Relaxed structures: In0.5Al0.5As/In0.6875Ga0.3125As0.5625P0.4375 on InP(001)

Each layer is strained to the substrate's lattice, and an alloy is one quasirandom cell.

A superlattice of the two layers (Al12As39Ga6In30P9), relaxed in r2SCAN:
96
Lattice="8.3226 0 0 0 8.3226 0 0 0 35.0641" pbc="T T T"
Al 4.198 4.248 0.718
Al 4.194 8.233 0.716
Al 8.29 4.21 0.752
In 8.298 8.276 0.786
As 2.093 4.21 2.011
As 6.233 4.275 2.129
As 2.213 8.289 2.138
As 6.113 8.217 2.241
In 2.137 2.128 3.606
In 6.196 2.119 3.641
Al 6.209 6.21 3.644
In 2.122 6.206 3.688
As 8.208 6.24 5.047
As 0.014 2.079 5.124
As 4.288 6.127 5.167
As 4.156 2.188 5.266
Al 4.195 4.19 6.661
In 8.284 4.186 6.656
In 4.197 8.289 6.658
In 8.283 8.294 6.654
As 2.187 4.275 8.058
As 6.127 4.159 8.174
As 2.079 8.218 8.173
As 6.24 0.004 8.289
In 2.122 2.118 9.562
Al 6.206 2.114 9.568
Al 2.116 6.21 9.555
Al 6.208 6.21 9.561
As 0.001 6.122 10.839
As 8.216 2.192 10.949
As 4.162 6.241 10.972
As 4.277 2.08 11.08
Al 8.291 4.191 12.35
In 8.282 8.287 12.331
Al 4.189 4.188 12.372
Al 4.195 8.294 12.381
As 2.07 4.146 13.642
As 2.165 0.017 13.734
As 6.248 4.275 13.751
As 6.15 8.218 13.861
In 2.088 6.216 15.233
In 2.083 2.11 15.294
In 6.238 2.12 15.265
Al 6.23 6.21 15.266
As 4.252 6.188 16.695
As 8.228 6.224 16.681
As 4.176 2.123 16.846
As 8.307 2.095 16.853
In 4.194 8.268 18.259
In 8.275 8.256 18.319
In 4.162 4.213 18.395
In 8.318 4.227 18.37
P 2.076 4.212 19.832
As 2.101 8.273 19.789
As 6.203 8.189 19.916
As 6.243 4.285 19.977
In 2.106 2.109 21.247
In 6.224 2.052 21.34
In 2.138 6.216 21.395
Ga 6.177 6.261 21.441
As 0.031 1.991 22.809
As 8.229 6.325 22.804
As 4.138 2.093 22.878
P 4.253 6.226 22.873
Ga 0.026 0.005 24.214
Ga 4.193 4.19 24.211
Ga 4.144 8.287 24.156
In 8.294 4.149 24.262
P 2.104 8.306 25.433
As 6.222 0.092 25.541
P 2.205 4.176 25.516
P 6.118 4.069 25.621
In 2.145 2.059 26.938
In 2.146 6.264 26.945
Ga 6.159 2.114 26.98
In 6.182 6.218 26.995
P 4.255 2.068 28.398
As 8.22 2.099 28.36
As 0.019 6.226 28.438
P 4.146 6.256 28.478
In 4.201 0.015 29.91
In 8.28 0.01 29.949
In 4.148 4.148 29.884
In 0.016 4.152 30
As 2.094 0.034 31.437
P 2.124 4.134 31.411
As 6.197 4.259 31.501
As 6.224 8.222 31.555
In 2.147 6.194 32.903
In 2.118 2.137 32.971
In 6.215 2.098 32.964
Ga 6.175 6.219 32.983
As 8.243 6.145 34.322
P 4.246 6.235 34.412
As 8.317 2.179 34.481
As 4.178 2.082 34.578
